Relaxed structures from a DFT study of C on Si's site near the interface of nitrided SiO2 on the polar faces of 4H-SiC

They can include metastable forms and reference structures, such as a clean host or a free molecule. Learned potentials proposed many of the starting structures, and made any amorphous part.

A periodic cell (C167H6N26O124Si243, charge +2), relaxed in HSE06:
566
Lattice="10.6704 11.089 0 -11.524 11.089 0 -0.4669 -0.38 26.8402" pbc="T T T"
C -3.538 11.794 0.565
C 7.561 11.79 0.562
C 3.286 7.294 0.706
C 0.202 7.948 0.691
C -9.494 13.151 0.732
C 1.601 13.153 0.732
C 2.856 18.384 0.709
C -0.226 19.036 0.701
C -0.968 2.941 0.821
C -4.763 6.518 0.761
C -1.397 14.032 0.824
C -5.188 17.605 0.774
C 1.214 5.06 0.889
N -2.727 8.79 0.911
N 8.375 8.788 0.925
N -5.694 9.569 0.895
N 5.405 9.568 0.899
N -0.556 10.974 0.923
N 10.543 10.971 0.928
C 0.784 16.151 0.89
N -1.853 5.825 1.034
N -8.649 10.251 0.971
N 2.448 10.252 0.968
N -6.519 12.468 0.956
N 4.578 12.469 0.952
N -4.431 14.699 1.007
N 6.667 14.699 0.998
N -7.331 15.375 1.006
N 3.763 15.376 1.001
N -2.279 16.914 1.042
Si -6.074 7.856 1.296
Si 5.025 7.856 1.301
Si 1.99 8.554 1.344
Si -1.054 9.293 1.308
Si -3.996 10.013 1.27
Si 7.102 10.01 1.276
Si -1.798 12.228 1.326
Si 9.3 12.224 1.322
Si -1.477 20.377 1.321
Si 0.765 3.332 1.436
Si -2.326 4.137 1.442
Si 2.946 5.521 1.441
Si -3.056 7.081 1.414
Si -6.959 10.759 1.381
Si 4.137 10.761 1.383
Si -9.948 11.414 1.372
Si 1.148 11.418 1.375
Si -4.844 12.994 1.374
Si 6.253 12.991 1.365
Si -7.765 13.68 1.379
Si 3.329 13.681 1.381
Si 0.336 14.424 1.444
Si 2.515 16.61 1.444
Si -3.479 18.166 1.428
Si 1.56 19.642 1.353
Si -0.164 6.252 1.475
Si -2.75 15.227 1.457
Si -5.683 15.867 1.464
Si 5.411 15.87 1.45
Si -0.591 17.34 1.489
C -6.108 7.776 3.213
C 4.99 7.775 3.217
C 1.988 8.5 3.243
C -0.975 9.243 3.222
C -3.972 10.033 3.201
C 7.126 10.032 3.206
C -1.846 12.227 3.232
C 9.255 12.224 3.232
C -1.396 20.334 3.241
C 0.744 3.335 3.314
C -2.272 4.09 3.317
C 2.879 5.567 3.314
C -0.124 6.293 3.334
C -3.125 7.062 3.291
C -6.957 10.734 3.269
C 4.138 10.736 3.269
C -9.946 11.473 3.267
C 1.147 11.472 3.266
C 6.28 12.947 3.259
C -4.822 12.95 3.272
C -7.816 13.68 3.279
C 3.282 13.684 3.277
C 0.315 14.427 3.312
C -2.698 15.18 3.325
C -5.674 15.914 3.336
C 5.424 15.921 3.317
C 2.45 16.659 3.313
C -0.551 17.382 3.342
C -3.549 18.148 3.305
C 1.558 19.594 3.257
Si 0.297 1.6 3.885
Si 2.458 3.832 3.913
Si -0.556 4.566 3.905
Si -3.55 5.336 3.924
Si 4.582 6.068 3.918
Si 1.589 6.794 3.913
Si -1.417 7.548 3.907
Si -4.405 8.303 3.866
Si 6.695 8.301 3.873
Si -7.391 9.006 3.873
Si 3.706 9.009 3.873
Si 0.718 9.744 3.88
Si -2.263 10.492 3.853
Si 8.833 10.487 3.858
Si -5.249 11.231 3.889
Si 5.845 11.231 3.889
Si -8.237 11.958 3.893
Si 2.855 11.963 3.903
Si -0.132 12.699 3.896
Si -3.122 13.446 3.905
Si 7.974 13.441 3.895
Si -6.112 14.176 3.927
Si 4.994 14.181 3.906
Si 2.022 14.923 3.925
Si -0.981 15.654 3.938
Si -3.973 16.419 3.942
Si 4.15 17.156 3.913
Si 1.158 17.881 3.923
Si -1.838 18.632 3.925
Si 0.295 20.842 3.901
C 0.301 1.609 5.791
C 2.446 3.833 5.81
C -0.578 4.597 5.808
C -3.554 5.334 5.806
C 4.573 6.065 5.806
C 1.583 6.793 5.806
C -1.42 7.55 5.794
C -4.408 8.288 5.776
C 6.69 8.286 5.782
C -7.388 9.003 5.783
C 3.707 9.006 5.782
C 0.723 9.74 5.78
C -2.266 10.486 5.761
C 8.834 10.485 5.765
C -5.249 11.227 5.792
C 5.845 11.229 5.791
C -8.226 11.953 5.787
C 2.858 11.966 5.797
C -0.134 12.702 5.789
C -3.126 13.445 5.8
C 7.982 13.443 5.791
C -6.131 14.173 5.84
C 5.001 14.185 5.796
C 2.015 14.93 5.809
C -0.983 15.665 5.818
C -3.981 16.414 5.825
C 4.146 17.156 5.801
C 1.154 17.893 5.814
C -1.838 18.64 5.814
C 0.307 20.864 5.824
Si 0.733 3.338 6.326
Si -2.291 4.09 6.393
Si 2.874 5.571 6.41
Si -0.136 6.332 6.397
Si -3.127 7.058 6.416
Si -6.105 7.783 6.419
Si 4.991 7.789 6.42
Si 2.006 8.522 6.422
Si -0.983 9.27 6.41
Si -3.967 10 6.407
Si 7.123 10.001 6.408
Si -6.947 10.718 6.406
Si 4.136 10.733 6.415
Si -9.909 11.506 6.429
Si 1.149 11.465 6.401
Si -1.841 12.205 6.397
Si 9.255 12.199 6.388
Si -4.827 12.947 6.421
Si 6.271 12.949 6.416
Si -7.842 13.652 6.44
Si 3.294 13.693 6.414
Si 0.303 14.429 6.415
Si -2.699 15.177 6.416
Si -5.689 15.909 6.436
Si 5.412 15.915 6.42
Si 2.442 16.658 6.419
Si -0.56 17.4 6.419
Si -3.551 18.144 6.427
Si 1.581 19.612 6.428
Si -1.404 20.364 6.425
C 0.466 3.602 8.143
C -1.399 1.106 8.267
C -2.307 4.12 8.264
C -5.259 4.826 8.308
C 2.875 5.556 8.289
C -0.165 6.346 8.272
C -3.127 7.056 8.309
C -6.107 7.776 8.311
C 4.992 7.776 8.312
C -9.097 8.535 8.326
C 2.006 8.512 8.321
C -0.984 9.271 8.303
C -3.97 9.997 8.303
C 7.129 9.995 8.302
C -6.945 10.713 8.309
C 4.139 10.727 8.312
C 1.153 11.457 8.281
C -1.846 12.2 8.277
C -4.842 12.956 8.311
C 6.279 12.951 8.306
C 3.304 13.696 8.293
C 0.304 14.431 8.296
C -2.709 15.181 8.288
C -5.721 15.878 8.324
C 2.445 16.662 8.298
C -0.563 17.41 8.296
C -3.546 18.138 8.319
C -1.373 20.396 8.319
C -9.833 11.669 8.376
C -8.004 13.577 8.383
Si -1.092 2.828 8.862
Si -3.999 3.59 8.94
Si 1.169 5.186 8.89
Si -1.849 5.825 8.931
Si -4.831 6.546 8.946
Si -2.685 8.779 8.941
Si 8.421 8.786 8.945
Si 5.42 9.496 8.948
Si -0.546 10.994 8.938
Si -3.541 11.716 8.941
Si 7.552 11.711 8.935
Si 4.565 12.455 8.94
Si 1.605 13.171 8.889
Si -1.436 13.932 8.87
Si -4.402 14.683 8.945
Si 0.732 16.19 8.895
Si -2.259 16.897 8.939
Si 4.094 4.294 8.986
Si 6.26 6.539 8.95
Si -7.807 7.282 8.964
Si 3.295 7.288 8.958
Si 0.293 8.056 8.956
Si -5.66 9.479 8.95
Si -8.616 10.217 8.985
Si 2.43 10.241 8.957
Si -11.606 11.036 8.972
Si -6.507 12.403 8.966
C -9.154 12.846 9.035
Si 3.707 15.419 8.952
Si -0.136 19.119 8.961
C -9.405 13.094 10.497
C -1.008 2.829 10.685
C 1.172 5.108 10.723
C 1.621 13.154 10.747
C -1.438 13.923 10.716
C -3.958 3.594 10.822
C -1.823 5.801 10.821
C -4.819 6.541 10.837
C -2.679 8.778 10.831
C -5.676 9.477 10.845
C 5.416 9.482 10.845
C -11.631 10.993 10.849
C -0.533 10.991 10.839
C -3.532 11.719 10.831
C 7.564 11.721 10.825
C -6.516 12.44 10.833
C 4.567 12.453 10.832
C -4.385 14.685 10.833
C 0.74 16.197 10.753
C -2.25 16.889 10.836
C -5.248 17.632 10.839
C -3.106 19.87 10.832
C -7.813 7.266 10.864
C 3.282 7.268 10.858
C 0.283 8.018 10.853
C -8.658 10.215 10.866
C 2.425 10.228 10.864
C -7.375 15.421 10.866
C 3.722 15.416 10.857
C -0.145 19.106 10.863
Si 0.754 3.316 11.03
Si 0.308 14.422 11.145
Si -1.394 1.138 11.435
Si -2.234 4.066 11.421
Si -3.107 7.049 11.434
Si -1.809 12.233 11.441
Si -4.806 12.962 11.447
Si 6.271 12.959 11.44
Si -7.791 13.691 11.432
Si -2.653 15.152 11.443
Si -3.53 18.136 11.436
Si -5.232 4.82 11.482
Si 2.851 5.548 11.492
Si -0.122 6.281 11.477
Si -6.107 7.744 11.499
Si 4.99 7.751 11.495
Si -9.11 8.478 11.494
Si 1.988 8.497 11.487
Si -0.977 9.283 11.479
Si -3.971 9.997 11.459
Si 7.12 9.997 11.456
Si -6.942 10.712 11.476
Si 4.142 10.725 11.463
Si -9.931 11.459 11.478
Si 1.166 11.484 11.507
Si 3.278 13.687 11.464
Si -5.648 15.915 11.485
Si 2.419 16.624 11.496
Si -0.546 17.361 11.496
Si -1.407 20.361 11.481
C 0.799 3.264 12.76
C 0.311 14.415 12.867
C -1.363 1.168 13.317
C -2.176 4.037 13.321
C -3.09 7.052 13.291
C -3.983 10.003 13.339
C 7.112 10.008 13.336
C 4.141 10.709 13.348
C -1.792 12.255 13.335
C -4.834 12.968 13.306
C 6.263 12.971 13.303
C -7.832 13.682 13.327
C -3.522 18.147 13.296
C -5.18 4.825 13.389
C 2.828 5.493 13.411
C -0.114 6.234 13.41
C -6.122 7.714 13.414
C 4.971 7.717 13.41
C -9.123 8.476 13.368
C 1.971 8.477 13.365
C -0.98 9.305 13.382
C -6.95 10.701 13.35
C -9.916 11.498 13.448
C 3.266 13.699 13.368
C -2.617 15.135 13.355
C -5.614 15.918 13.389
C 2.403 16.586 13.428
C -0.551 17.338 13.443
C -1.409 20.4 13.379
C 1.169 11.501 13.489
Si 0.372 1.821 13.836
Si 2.228 3.721 13.83
Si -0.344 4.356 13.803
Si -2.684 2.353 13.913
Si -3.417 5.323 13.911
Si -1.412 7.572 13.95
Si -7.408 8.971 13.931
Si 3.686 8.98 13.926
Si -2.29 10.55 13.948
Si 8.804 10.551 13.94
Si -5.26 11.245 13.948
Si 5.832 11.249 13.945
Si -0.063 12.926 13.892
Si -3.11 13.443 13.927
Si 1.788 14.82 13.884
Si -0.795 15.467 13.899
Si -3.851 16.42 13.923
Si -4.389 8.256 13.969
Si 6.702 8.262 13.967
Si -8.179 11.967 13.985
Si 2.912 11.975 14.005
Si -6.094 14.212 13.978
Si 4.999 14.213 13.992
Si -1.844 18.669 13.957
Si -6.538 5.952 14.058
Si 4.556 5.958 14.051
Si 1.572 6.725 14.078
Si -10.375 9.73 14.056
Si 0.723 9.737 14.068
Si 1.144 17.815 14.09
C 0.744 3.291 15.087
C 0.312 14.384 15.181
H -4.372 8.249 15.447
H 6.712 8.26 15.446
O -2.695 2.194 15.547
O -3.108 5.432 15.516
O -7.613 8.942 15.547
O 3.487 8.935 15.544
O -3.557 16.548 15.53
O -2.553 10.738 15.575
O 8.556 10.75 15.567
O -7.887 12.065 15.603
O 3.221 12.057 15.623
O -3.137 13.277 15.562
O 4.543 5.671 15.684
N -1.576 7.76 15.657
N -5.226 11.505 15.682
N 5.881 11.507 15.681
N -6.167 14.194 15.731
N 4.953 14.192 15.747
O 4.129 16.756 15.691
N -2.019 18.875 15.663
N 1.638 6.785 15.848
N 0.742 9.415 15.805
N 0.31 20.523 15.796
N 1.209 17.891 15.861
H 0.702 3.285 16.172
Si -3.605 11.843 16.194
Si 7.501 11.853 16.186
Si -8.969 8.445 16.289
Si 2.135 8.428 16.284
Si -6.474 12.557 16.282
Si 4.634 12.556 16.292
H 0.297 14.355 16.268
Si -2.084 6.299 16.422
Si -2.529 17.417 16.43
O -0.711 5.426 16.677
Si -0.61 8.765 16.692
Si -6.512 15.586 16.73
Si 4.594 15.581 16.738
O -1.157 16.544 16.687
Si -1.045 19.876 16.69
Si 0.625 6.246 17.176
Si 0.186 17.354 17.18
O -4.961 5.177 17.7
O -2.855 6.749 17.734
O 0.036 7.669 17.709
O -5.394 16.269 17.691
O -3.3 17.865 17.744
O -0.392 18.785 17.708
O 2.589 8.413 17.808
O -8.521 8.458 17.813
O -1.301 9.69 17.819
O -3.616 11.958 17.768
O 7.492 11.969 17.761
O -7.595 15.02 17.832
O 3.506 15.016 17.837
O -1.74 20.797 17.817
O -6.628 12.61 17.892
O 4.481 12.606 17.903
Si -4.202 6.344 18.518
Si -4.643 17.436 18.521
O 1.166 5.651 18.604
O 0.727 16.755 18.606
O -5.109 7.675 18.687
O 5.962 7.669 18.693
O 0.295 0.656 18.821
O -0.157 11.75 18.832
Si -7.526 13.676 18.754
Si 3.569 13.67 18.755
O 2.087 13.069 18.945
O -9.007 13.079 18.959
Si -1.08 10.468 19.216
Si -1.502 21.57 19.215
Si 2.465 8.854 19.343
O -5.078 10.337 19.306
O 6.038 10.334 19.296
O 2.056 10.415 19.347
Si -3.903 11.459 19.27
Si 7.199 11.47 19.263
Si -8.628 8.861 19.359
O -9.01 10.429 19.401
Si -9.796 11.835 19.576
Si 1.291 11.827 19.559
Si -5.555 8.832 19.732
Si 5.536 8.84 19.73
O -2.531 10.805 19.763
O 8.58 10.842 19.767
O -3.641 5.804 19.923
O -4.077 16.89 19.922
Si 0.69 6.371 20.025
O -7.144 8.753 19.97
O 3.946 8.787 19.968
Si 0.254 17.47 20.029
O -0.944 6.197 20.12
O 1.432 7.834 20.074
O -4.099 12.801 20.139
O 6.985 12.809 20.133
O -1.381 17.297 20.121
O 1 18.93 20.079
O -6.899 13.875 20.218
O 4.183 13.869 20.224
O -0.375 9.823 20.564
O -0.8 20.92 20.561
Si -2.283 5.502 20.749
Si -2.716 16.593 20.747
O -2.595 14.967 20.847
O -2.171 3.875 20.853
O -4.873 8.465 21.14
O 6.21 8.466 21.139
O -10.112 11.974 21.17
O 1.005 11.954 21.161
Si -3.184 2.699 21.332
Si -3.603 13.788 21.334
O 1.202 5.668 21.396
O 0.763 16.764 21.4
Si -6.393 13.7 21.741
Si 4.698 13.697 21.743
Si -10.889 10.696 21.83
Si 0.213 10.689 21.828
O -4.974 14.468 21.883
O 6.116 14.468 21.884
O -2.525 6.106 22.219
O -3.478 10.42 22.165
O 7.617 10.412 22.158
O -6.083 12.164 22.172
O 5.012 12.163 22.175
O -2.958 17.191 22.22
O -2.463 1.832 22.498
Si -4.477 9.208 22.499
Si 6.614 9.205 22.499
O -2.881 12.928 22.504
O -0.57 0.064 22.776
O -9.836 9.934 22.801
O 1.259 9.927 22.806
O -0.991 11.161 22.77
O -7.526 14.212 22.756
O 3.566 14.209 22.76
Si 1.301 5.778 23
Si -2.547 11.425 23.005
Si 8.543 11.418 23
Si 0.868 16.87 23.003
O -5.76 9.815 23.262
O 5.337 9.815 23.268
O 7.344 8.146 23.427
O -3.746 8.151 23.431
O 1.843 4.366 23.533
Si -3.363 6.6 23.486
O 2.349 6.913 23.464
Si -6.232 11.324 23.545
Si 4.861 11.324 23.549
O 1.412 15.457 23.531
Si -3.791 17.686 23.489
O 1.918 18.004 23.465
O -4.7 5.709 23.685
O -5.123 16.79 23.695
O -0.085 6.111 23.753
O -0.514 17.205 23.761
O -7.79 11.302 23.888
O 3.304 11.299 23.89
Si 3.193 3.664 24.034
Si 2.761 14.754 24.035
Si -9.061 10.364 24.161
Si 2.033 10.362 24.165
O -2.896 11.113 24.574
O 8.192 11.106 24.568
O -6.516 7.321 24.712
O 4.585 7.318 24.715
O 4.197 4.684 24.788
Si -5.807 5.868 24.837
Si 5.294 5.864 24.846
O -2.454 6.531 24.802
Si -8.112 7.527 24.803
Si 2.989 7.525 24.803
O -5.38 11.954 24.794
O 5.714 11.956 24.798
O 3.767 15.777 24.783
O -2.881 17.628 24.805
O -8.546 9.057 24.935
O 2.551 9.054 24.938
Si -0.97 6.049 25.101
O -10.006 11.231 25.139
O 1.087 11.232 25.139
O -8.872 13.635 25.077
O 2.22 13.637 25.077
Si -1.399 17.143 25.11
O -0.046 2.171 25.236
O -0.478 13.262 25.237
O -2.82 2.364 25.374
O -3.251 13.459 25.376
O -1.117 4.475 25.497
Si -3.918 11.958 25.518
Si 7.177 11.953 25.516
O -1.548 15.568 25.5
Si 1.433 1.662 25.686
Si 1.002 12.752 25.688
Si -1.359 2.914 25.838
Si -1.79 14.007 25.843
O 2.534 6.717 26.147
O -0.301 7.137 26.144
O 2.102 17.813 26.149
O -4.989 5.867 26.227
O -5.418 16.951 26.239
O -0.732 18.233 26.152
H 0.786 4.684 26.639
H 0.354 15.779 26.641
